Relaxed surfaces of LiInC2N4 (Pbcn)

Miller indices refer to the conventional cell with roughly a = 9.6 Å, b = 7.0 Å, c = 6.0 Å. A slab's termination, or an adsorbate's site, needn't be the most stable one. Unless it was free, the lattice is the bulk crystal's, which may come from another functional.

A (021) slab (32 C, 16 In, 16 Li and 64 N atoms), relaxed in r2SCAN:
128
Lattice="9.5671 0 0 0 13.5387 0 0 0 25.1766" pbc="T T F"
N 8.441 2.515 7.254
N 5.988 2.606 7.305
C 7.212 2.56 7.281
N 5.949 5.921 7.274
C 7.216 5.936 7.255
N 8.407 5.951 7.26
N 5.91 9.285 7.254
C 7.139 9.33 7.281
N 8.363 9.376 7.305
N 5.943 12.72 7.26
C 7.135 12.705 7.255
N 8.402 12.69 7.274
Li 9.244 4.314 8.089
Li 5.107 11.084 8.089
Li 5.117 0.835 8.157
In 9.419 0.846 8.153
In 4.95 4.236 8.221
In 4.931 7.615 8.153
Li 9.234 7.605 8.157
In 9.4 11.006 8.221
N 3.536 5.935 8.511
N 1.247 12.704 8.511
C 2.353 5.954 8.887
C 2.431 12.723 8.887
C 2.392 2.554 9.093
N 3.59 2.734 9.064
C 2.391 9.323 9.093
N 1.194 9.504 9.064
N 1.174 2.346 9.159
N 1.187 5.972 9.189
N 3.61 9.116 9.159
N 3.597 12.742 9.189
N 5.968 0.834 10.22
C 7.177 0.853 10.194
N 8.417 0.886 10.156
N 8.423 4.234 10.248
N 5.975 4.312 10.188
C 7.186 4.269 10.214
C 7.173 7.623 10.194
N 8.383 7.603 10.22
N 5.934 7.655 10.156
N 5.927 11.003 10.248
C 7.165 11.039 10.214
N 8.376 11.081 10.188
Li 4.761 2.611 11.021
Li 0.023 9.381 11.021
In 0.041 2.519 11.117
In 0.044 5.958 11.056
In 4.743 9.288 11.117
In 4.74 12.727 11.056
Li 4.912 5.902 11.338
Li 9.438 12.672 11.338
N 1.212 4.229 11.92
N 3.572 10.998 11.92
N 1.202 0.857 12.026
N 3.581 7.626 12.026
C 2.414 0.832 12.088
C 2.443 4.24 12.052
C 2.37 7.602 12.088
C 2.34 11.01 12.052
N 3.647 0.791 12.155
N 3.649 4.257 12.162
N 1.137 7.561 12.155
N 1.134 11.026 12.162
N 8.433 2.512 13.015
N 8.43 5.978 13.022
N 5.918 9.282 13.015
N 5.921 12.747 13.022
C 7.227 2.529 13.125
C 7.197 5.937 13.089
C 7.124 9.298 13.125
C 7.153 12.706 13.089
N 5.986 5.912 13.151
N 8.365 12.682 13.151
N 5.995 2.54 13.257
N 8.355 9.31 13.257
Li 0.129 0.867 13.838
Li 4.655 7.636 13.838
In 4.827 0.812 14.121
In 4.825 4.25 14.059
In 9.523 7.581 14.121
In 9.526 11.02 14.059
Li 9.544 4.158 14.156
Li 4.807 10.927 14.156
N 3.64 2.536 14.929
N 1.144 9.305 14.929
N 1.191 2.458 14.988
C 2.402 2.5 14.963
N 1.185 5.936 14.957
C 2.394 5.916 14.982
N 3.633 5.884 15.02
N 3.593 9.227 14.988
C 2.381 9.269 14.963
N 1.15 12.653 15.02
C 2.39 12.685 14.982
N 3.599 12.705 14.957
N 5.97 0.797 15.988
N 5.957 4.423 16.017
N 8.381 7.566 15.988
N 8.394 11.192 16.017
N 8.373 4.035 16.113
C 7.176 4.215 16.084
N 5.978 10.804 16.113
C 7.175 10.985 16.084
C 7.136 0.815 16.29
C 7.214 7.585 16.29
N 8.32 0.834 16.665
N 6.031 7.604 16.665
In 0.167 2.533 16.956
Li 0.333 5.934 17.019
In 4.636 5.924 17.024
In 4.617 9.302 16.956
In 0.148 12.693 17.024
Li 4.45 12.703 17.019
Li 4.46 2.455 17.088
Li 0.323 9.224 17.088
N 1.165 0.848 17.902
C 2.432 0.834 17.921
N 3.624 0.818 17.916
N 1.204 4.163 17.871
C 2.428 4.209 17.896
N 3.657 4.254 17.922
N 1.16 7.588 17.916
C 2.351 7.603 17.921
N 3.618 7.618 17.902
N 3.579 10.932 17.871
N 1.126 11.023 17.922
C 2.355 10.978 17.896

A (111) slab (24 C, 12 In, 12 Li and 48 N atoms), relaxed in r2SCAN:
96
Lattice="8.9476 0 0 3.846 10.5428 0 0 0 27.1638" pbc="T T F"
N 11.546 9.449 7.526
C 7.875 0.012 7.91
N 9.531 4.031 7.936
Li 10.222 8.143 8.155
N 8.382 9.092 8.249
N 7.991 1.215 8.338
C 9.304 5.138 8.362
Li 4.179 2.573 8.551
C 8.471 10.21 8.716
N 9.146 6.307 8.76
N 5.831 3.54 9.047
In 9.69 2.261 9.085
In 7.366 7.458 9.142
N 4.719 0.812 9.156
C 5.832 4.729 9.16
N 5.773 5.973 9.242
N 5.483 8.646 9.506
N 2.732 3.077 9.828
C 5.426 9.845 9.777
In 6.604 1.634 9.932
N 1.57 0.473 10.094
In 4.146 7.072 10.167
C 2.868 4.172 10.334
N 11.186 8.051 10.278
C 11.125 9.184 10.727
Li 9.783 6.455 10.849
Li 3.386 1.218 10.946
N 8.464 2.62 10.886
N 3.013 5.275 10.873
N 11.027 10.321 11.184
N 7.919 7.621 11.275
C 8.52 3.726 11.432
C 7.967 8.709 11.808
N 5.488 2.02 11.873
N 8.585 4.819 11.956
Li 0.384 0.773 12.09
C 5.436 3.158 12.345
Li 6.818 6.017 12.334
N 4.753 7.158 12.286
N 8.017 9.811 12.365
N 5.403 4.282 12.808
C 4.813 8.293 12.79
N 2.216 1.57 12.942
In 6.094 0.208 13.074
In 3.55 5.461 13.102
N 4.859 9.402 13.264
C 2.196 2.709 13.353
N 10.631 6.665 13.414
N 2.163 3.878 13.75
C 10.598 7.833 13.811
N 7.934 1.141 13.899
In 9.243 5.082 14.062
In 6.699 10.335 14.09
N 10.577 8.973 14.221
C 7.98 2.249 14.374
N 7.39 6.261 14.356
N 4.777 0.732 14.799
Li 5.976 4.526 14.83
C 7.358 7.385 14.819
N 8.041 3.384 14.878
Li 12.409 9.77 15.074
N 4.209 5.724 15.208
N 7.305 8.523 15.291
C 4.827 1.834 15.355
C 4.274 6.816 15.732
N 4.875 2.922 15.889
N 1.766 0.222 15.98
Li 9.408 9.325 16.218
Li 3.01 4.088 16.315
N 9.781 5.268 16.29
N 4.33 7.923 16.277
C 1.668 1.359 16.437
C 9.925 6.371 16.83
N 1.607 2.491 16.886
In 8.648 3.471 16.996
N 11.223 10.07 17.07
In 6.19 8.908 17.232
N 10.061 7.466 17.336
C 7.367 0.698 17.387
N 7.311 1.897 17.657
N 7.02 4.57 17.922
In 5.427 3.085 18.022
C 6.962 5.814 18.004
N 8.074 9.731 18.008
N 6.962 7.003 18.117
In 3.104 8.282 18.079
C 4.323 0.332 18.448
N 3.647 4.236 18.404
Li 8.615 7.97 18.613
C 3.49 5.405 18.801
N 4.803 9.328 18.826
N 4.412 1.451 18.914
Li 2.572 2.4 19.009
N 3.263 6.512 19.228
C 4.919 10.531 19.254
N 1.248 1.093 19.638

A (110) slab (16 C, 8 In, 8 Li and 32 N atoms), relaxed in r2SCAN:
64
Lattice="5.8662 0 0 0 11.7123 0 0 0 25.426" pbc="T T F"
N 2.169 0.564 7.519
N 0.765 6.421 7.519
Li 1.265 2.225 8.048
C 0.599 5.369 8.025
Li 1.668 8.081 8.048
C 2.335 11.226 8.025
N 5.279 1.535 8.647
N 0.486 4.222 8.609
N 3.52 7.391 8.647
N 2.447 10.078 8.609
C 5.323 0.461 9.181
C 3.477 6.317 9.181
In 4.513 3.394 9.38
In 4.287 9.25 9.38
N 3.374 5.208 9.729
N 5.425 11.064 9.729
N 2.573 2.53 10.01
N 0.36 8.386 10.01
C 2.496 1.459 10.623
In 1.497 4.413 10.607
C 0.437 7.315 10.623
In 1.436 10.269 10.607
N 2.419 0.43 11.257
N 0.514 6.286 11.257
N 5.476 3.414 11.373
N 3.323 9.27 11.373
C 5.429 2.411 12.097
C 3.371 8.267 12.097
Li 4.441 5.4 12.205
Li 4.358 11.256 12.205
N 2.451 4.431 12.627
N 0.482 10.288 12.627
N 5.384 1.425 12.798
N 3.415 7.281 12.798
Li 1.508 0.456 13.221
Li 1.425 6.312 13.221
C 2.496 3.445 13.329
C 0.437 9.301 13.329
N 2.543 2.442 14.053
N 0.39 8.298 14.053
N 5.352 5.426 14.169
N 3.447 11.282 14.169
In 4.43 1.443 14.819
C 5.43 4.397 14.803
In 4.369 7.299 14.819
C 3.37 10.253 14.803
N 5.506 3.327 15.416
N 3.293 9.183 15.416
N 0.441 0.648 15.697
N 2.492 6.504 15.697
In 1.58 2.462 16.046
In 1.354 8.319 16.046
C 2.39 5.396 16.245
C 0.543 11.252 16.245
N 3.419 1.634 16.817
N 2.346 4.321 16.779
N 5.38 7.49 16.817
N 0.587 10.177 16.779
C 3.532 0.487 17.401
Li 4.198 3.632 17.378
C 5.268 6.343 17.401
Li 4.601 9.488 17.378
N 5.102 5.292 17.907
N 3.698 11.148 17.907

A (001) slab (16 C, 8 In, 8 Li and 32 N atoms), relaxed in r2SCAN:
64
Lattice="6.7563 0 0 0 9.5671 0 0 0 25.1931" pbc="T T F"
N 2.516 0.912 7.223
N 5.895 3.871 7.223
N 5.796 1.422 7.318
C 2.459 2.144 7.267
C 5.837 2.639 7.267
N 2.418 3.362 7.318
Li 0.653 0.321 8.044
Li 4.032 4.463 8.044
In 4.27 0.158 8.178
In 0.891 4.626 8.178
N 2.542 5.968 8.565
N 5.92 8.383 8.565
C 2.646 7.124 8.927
C 6.024 7.226 8.927
N 6.205 6.054 9.258
N 2.827 8.296 9.258
N 0.871 1.167 10.216
N 4.165 1.167 10.17
C 0.838 2.378 10.197
C 4.216 2.405 10.197
N 0.787 3.617 10.17
N 4.249 3.617 10.216
In 5.88 4.845 11.084
In 2.502 9.506 11.084
Li 5.987 0.134 11.29
Li 2.608 4.65 11.29
N 4.237 5.998 12.021
N 0.859 8.353 12.021
C 0.843 7.14 12.095
C 4.222 7.211 12.095
N 0.803 5.909 12.171
N 4.181 8.442 12.171
N 2.575 1.125 13.022
N 5.953 3.658 13.022
C 2.535 2.356 13.098
C 5.913 2.427 13.098
N 5.897 1.214 13.172
N 2.519 3.569 13.172
Li 4.148 4.917 13.903
Li 0.77 9.433 13.903
In 4.254 0.061 14.11
In 0.876 4.722 14.11
N 2.507 5.95 14.977
N 5.97 5.95 15.023
C 2.541 7.162 14.996
C 5.919 7.189 14.996
N 2.592 8.4 15.023
N 5.885 8.4 14.977
N 3.93 1.271 15.935
N 0.552 3.513 15.935
C 0.732 2.341 16.266
C 4.11 2.443 16.266
N 0.836 1.184 16.628
N 4.215 3.599 16.628
In 5.865 4.941 17.015
In 2.487 9.409 17.015
Li 2.725 5.104 17.149
Li 6.103 9.247 17.149
N 4.338 6.205 17.875
C 0.919 6.928 17.926
C 4.297 7.423 17.926
N 0.96 8.146 17.875
N 0.862 5.696 17.97
N 4.24 8.655 17.97

A (101) slab (24 C, 12 In, 12 Li and 48 N atoms), relaxed in r2SCAN:
96
Lattice="6.7563 0 0 0 11.2224 0 0 0 29.0103" pbc="T T F"
N 0.808 8.267 7.244
C 0.873 9.42 7.652
N 4.173 8.203 7.753
N 0.862 10.611 7.965
N 4.087 2.23 8.138
N 0.906 2.316 8.123
C 4.145 9.334 8.091
Li 5.873 0.686 8.294
In 2.482 0.767 8.329
C 0.787 3.45 8.487
In 0.816 6.64 8.473
N 4.156 10.553 8.516
C 4.13 3.307 8.699
Li 4.15 6.496 8.725
N 0.581 4.597 8.953
N 4.196 4.416 9.255
N 2.438 6.804 9.897
N 5.915 6.856 9.875
C 2.521 7.885 10.451
C 5.882 7.948 10.46
N 2.489 0.707 10.574
N 5.939 0.694 10.612
In 5.815 4.79 10.694
In 4.249 10.499 10.72
Li 2.685 4.828 10.805
N 2.601 8.962 11.036
N 5.878 9.012 11.025
Li 0.762 10.521 10.975
C 2.494 1.776 11.196
C 5.97 1.771 11.156
N 6.03 2.868 11.727
N 2.507 2.824 11.806
N 0.724 5.272 12.198
N 4.26 5.33 12.225
C 0.815 6.352 12.798
C 4.207 6.36 12.855
N 4.109 10.46 12.975
N 0.856 10.406 13.141
In 0.89 3.327 13.244
Li 4.129 3.318 13.275
In 2.487 8.924 13.277
Li 5.979 8.926 13.275
N 0.881 7.405 13.395
N 4.143 7.413 13.511
C 0.823 0.255 13.705
C 4.195 0.259 13.666
N 0.765 1.349 14.277
N 4.26 1.27 14.333
N 5.992 3.741 14.733
N 2.496 3.82 14.677
C 2.561 4.83 15.345
C 5.933 4.834 15.305
N 2.613 8.899 15.5
N 5.875 8.907 15.615
Li 2.627 1.772 15.735
Li 0.778 7.386 15.735
In 4.269 7.388 15.734
In 5.866 1.763 15.766
N 5.9 5.906 15.869
N 2.647 5.852 16.036
C 2.549 9.952 16.155
C 5.941 9.96 16.212
N 2.496 10.982 16.786
N 6.032 11.04 16.812
N 4.25 2.265 17.204
N 0.727 2.222 17.283
C 4.262 3.313 17.814
C 0.786 3.318 17.854
Li 5.994 5.791 18.035
N 0.879 7.3 17.986
N 4.155 7.35 17.974
Li 4.072 0.261 18.205
In 0.941 0.299 18.316
In 2.507 5.813 18.291
N 0.817 4.396 18.399
N 4.267 4.383 18.436
C 0.874 8.364 18.55
C 4.235 8.427 18.559
N 0.841 9.456 19.135
N 4.318 9.508 19.113
N 2.56 0.674 19.755
N 6.175 0.492 20.058
C 2.626 1.782 20.311
Li 2.606 9.816 20.286
C 5.969 1.64 20.523
N 2.6 5.759 20.494
In 5.94 9.672 20.537
In 4.274 4.322 20.682
Li 0.883 4.404 20.717
N 5.85 2.773 20.887
N 2.669 2.86 20.872
C 2.611 6.978 20.919
N 5.894 5.701 21.046
N 2.583 8.109 21.257
C 5.883 6.892 21.358
N 5.949 8.045 21.766

A (011) slab (24 C, 12 In, 12 Li and 48 N atoms), relaxed in r2SCAN:
96
Lattice="8.9476 0 0 0 9.5671 0 0 0 27.3" pbc="T T F"
N 7.961 6.212 6.635
C 7.69 7.337 7.038
N 1.648 3.494 7.06
N 7.441 8.496 7.343
C 1.713 2.376 7.569
In 0.235 4.868 7.572
Li 0.097 0.091 7.957
N 1.794 1.231 7.978
N 4.175 8.484 8.324
N 4.213 6.028 8.43
C 4.194 7.219 8.373
In 6.074 9.405 8.72
N 7.649 1.349 8.921
C 7.737 2.55 8.939
Li 5.807 4.922 8.927
N 7.851 3.789 8.974
N 0.912 5.923 9.391
C 0.937 7.168 9.414
In 2.781 0.094 9.53
N 0.949 8.373 9.45
N 4.683 1.233 9.829
Li 3.031 5.026 9.808
C 4.725 2.448 10.022
N 4.745 3.651 10.188
N 6.734 5.984 10.638
C 6.71 7.219 10.612
N 6.695 8.431 10.591
In 8.635 4.787 10.91
Li 8.562 9.519 11.035
N 1.649 1.142 11.213
C 1.551 2.375 11.208
N 1.487 3.586 11.203
N 3.417 8.45 11.514
C 3.494 7.221 11.596
N 3.544 6.007 11.673
In 5.361 4.793 11.976
Li 5.475 9.532 12.101
N 7.274 3.625 12.223
C 7.312 2.395 12.359
N 7.338 1.19 12.474
N 0.319 5.972 12.673
C 0.311 7.18 12.747
N 0.314 8.417 12.84
In 2.263 0 13.041
Li 2.173 4.798 12.987
N 4.105 1.186 13.415
C 4.151 2.396 13.444
N 4.211 3.632 13.48
N 5.992 5.935 13.82
C 6.052 7.171 13.856
N 6.098 8.381 13.885
In 7.941 0 14.259
Li 8.03 4.769 14.313
N 0.942 1.151 14.46
C 0.945 2.387 14.553
N 0.937 3.595 14.627
N 2.865 8.378 14.826
C 2.891 7.173 14.941
N 2.93 5.942 15.077
Li 4.728 0.035 15.199
In 4.842 4.774 15.324
N 6.659 3.56 15.627
C 6.709 2.346 15.704
N 6.787 1.117 15.786
N 8.716 5.981 16.097
C 8.652 7.192 16.092
N 8.554 8.425 16.087
Li 1.641 0.048 16.265
In 1.568 4.78 16.39
N 3.509 1.136 16.709
C 3.493 2.349 16.688
N 3.469 3.583 16.662
N 5.459 5.917 17.112
C 5.479 7.119 17.278
Li 7.172 4.542 17.492
N 5.52 8.334 17.471
N 0.307 1.194 17.85
In 7.422 9.473 17.77
C 0.318 2.399 17.886
N 0.343 3.644 17.909
N 2.352 5.778 18.326
Li 4.396 4.646 18.373
C 2.466 7.017 18.361
N 2.554 8.219 18.379
In 4.13 0.162 18.58
C 6.009 2.348 18.927
N 5.99 3.539 18.87
N 6.028 1.083 18.976
N 8.409 8.336 19.322
Li 1.159 9.476 19.343
In 1.021 4.699 19.728
C 8.49 7.191 19.731
N 2.762 1.071 19.957
N 8.555 6.073 20.24
C 2.514 2.23 20.262
N 2.242 3.355 20.665

A (012) slab (32 C, 16 In, 16 Li and 64 N atoms), relaxed in r2SCAN:
128
Lattice="9.5671 0 0 0 14.7309 0 0 0 24.8983" pbc="T T F"
N 1.542 13.977 6.564
C 2.691 13.758 6.922
N 3.514 5.042 7.215
N 3.874 13.551 7.188
N 6.109 7.787 7.492
In 0.206 0.377 7.624
N 6.253 2.155 7.646
C 7.442 2.153 7.618
N 8.712 2.186 7.608
C 2.379 4.859 7.647
Li 4.977 0.568 7.667
N 1.22 4.684 7.986
C 7.228 7.877 7.994
In 4.788 6.365 8.116
N 8.373 7.976 8.399
Li 0.017 6.305 8.506
N 0.92 10.395 8.582
C 2.14 10.418 8.569
N 3.369 10.41 8.558
N 8.409 13.75 8.557
In 4.51 12.196 8.724
C 7.23 13.879 8.834
Li 9.48 12.058 9.08
N 6.031 13.938 9.104
N 1.362 1.335 9.218
C 2.597 1.366 9.217
N 3.807 1.413 9.229
Li 5.217 3.013 9.235
In 0.164 3.315 9.252
N 8.319 4.978 9.572
C 7.119 5.063 9.592
N 5.876 5.156 9.625
C 2.455 7.222 9.897
N 3.698 7.15 9.862
In 9.438 9.057 9.925
N 5.861 10.941 9.886
N 1.252 7.284 9.956
Li 4.418 9.363 10.03
C 7.038 10.984 10.166
N 8.244 10.971 10.441
N 3.547 13.148 10.48
C 2.317 13.066 10.584
N 1.109 12.992 10.661
In 4.879 0.214 10.762
N 8.574 2.109 10.928
Li 0.134 0.196 11.028
N 6.127 2.016 11
C 7.343 2.048 10.963
N 1.201 3.96 11.14
C 2.429 4.059 11.265
N 3.626 4.128 11.408
In 4.822 5.954 11.487
Li 0.054 6.147 11.593
N 8.401 7.96 11.595
C 7.193 7.903 11.679
N 5.963 7.838 11.773
N 1.06 9.95 11.796
C 2.291 9.924 11.88
N 3.507 9.902 11.937
In 9.471 11.805 12.144
Li 4.61 11.776 12.327
C 7.115 13.743 12.325
N 8.324 13.732 12.255
N 5.879 13.769 12.376
N 3.688 0.962 12.522
N 1.243 0.999 12.644
C 2.452 0.988 12.573
Li 4.958 2.954 12.571
In 0.096 2.925 12.754
N 6.06 4.829 12.961
C 7.276 4.807 13.018
N 8.507 4.781 13.103
N 3.604 6.893 13.125
C 2.374 6.828 13.219
N 1.166 6.771 13.303
Li 9.514 8.584 13.305
In 4.746 8.777 13.411
N 5.941 10.603 13.491
C 7.138 10.672 13.634
N 8.366 10.771 13.759
C 2.224 12.683 13.935
N 3.44 12.715 13.898
Li 9.434 14.535 13.871
N 0.993 12.622 13.97
In 4.688 14.517 14.137
N 8.458 1.739 14.237
C 7.25 1.665 14.314
N 6.02 1.583 14.418
N 1.323 3.76 14.458
C 2.529 3.747 14.733
Li 5.149 5.368 14.868
N 8.315 7.447 14.942
N 3.706 3.79 15.012
In 0.129 5.674 14.973
C 7.112 7.509 15.001
N 5.869 7.581 15.037
N 3.692 9.574 15.274
C 2.448 9.668 15.306
N 1.249 9.753 15.326
In 9.403 11.415 15.646
Li 4.35 11.718 15.663
N 5.76 13.318 15.67
C 6.97 13.365 15.681
N 8.205 13.396 15.68
N 3.536 0.793 15.794
Li 0.088 2.673 15.818
C 2.337 0.852 16.064
In 5.057 2.535 16.174
N 1.158 0.981 16.342
N 6.199 4.321 16.34
C 7.427 4.313 16.329
N 8.647 4.336 16.316
Li 9.55 8.426 16.392
N 1.194 6.754 16.5
In 4.78 8.366 16.783
C 2.339 6.854 16.904
N 8.347 10.047 16.913
Li 4.59 14.163 17.231
C 7.188 9.871 17.251
N 0.855 12.544 17.29
C 2.125 12.577 17.28
N 3.314 12.576 17.253
In 9.361 14.354 17.275
N 3.458 6.944 17.407
N 5.693 1.18 17.71
N 6.053 9.688 17.684
C 6.876 0.973 17.976
N 8.025 0.754 18.334

A (010) slab (16 C, 8 In, 8 Li and 32 N atoms), relaxed in r2SCAN:
64
Lattice="5.8662 0 0 0 9.5671 0 0 0 26.3386" pbc="T T F"
N 0.056 1.305 6.733
N 2.877 8.262 6.733
C 5.775 2.473 7.08
C 3.024 7.094 7.08
N 5.611 3.658 7.333
N 3.188 5.909 7.333
In 1.467 0 7.434
Li 1.467 4.784 7.549
In 4.4 4.784 8.724
N 2.587 1.129 8.924
N 0.346 8.438 8.924
C 2.542 2.343 8.979
C 0.391 7.224 8.979
N 2.522 3.573 9.052
N 0.411 5.994 9.052
Li 4.4 0 9.225
N 5.425 3.661 10.531
N 3.374 5.906 10.531
C 5.388 2.43 10.621
C 3.411 7.137 10.621
Li 1.467 0 10.679
N 5.353 1.216 10.684
In 1.467 4.784 10.692
N 3.446 8.351 10.684
In 4.4 0 12.278
C 2.436 2.381 12.342
N 2.388 3.588 12.312
Li 4.4 4.784 12.344
N 0.545 5.979 12.312
C 0.497 7.186 12.342
N 2.486 1.142 12.393
N 0.447 8.425 12.393
N 5.42 1.142 13.946
N 3.38 8.425 13.946
C 5.369 2.381 13.997
N 5.321 3.588 14.026
Li 1.467 4.784 13.995
N 3.478 5.979 14.026
C 3.43 7.186 13.997
In 1.467 0 14.06
In 4.4 4.784 15.647
Li 4.4 0 15.66
N 2.42 1.216 15.655
C 2.455 2.43 15.718
C 0.478 7.137 15.718
N 0.513 8.351 15.655
N 2.492 3.661 15.808
N 0.441 5.906 15.808
Li 1.467 0 17.114
N 5.455 3.573 17.286
N 3.344 5.994 17.286
N 5.52 1.129 17.414
C 5.475 2.343 17.359
C 3.324 7.224 17.359
N 3.279 8.438 17.414
In 1.467 4.784 17.615
Li 4.4 4.784 18.79
In 4.4 0 18.904
N 2.678 3.658 19.006
N 0.255 5.909 19.006
C 2.842 2.473 19.259
C 0.091 7.094 19.259
N 2.989 1.305 19.606
N 5.81 8.262 19.606
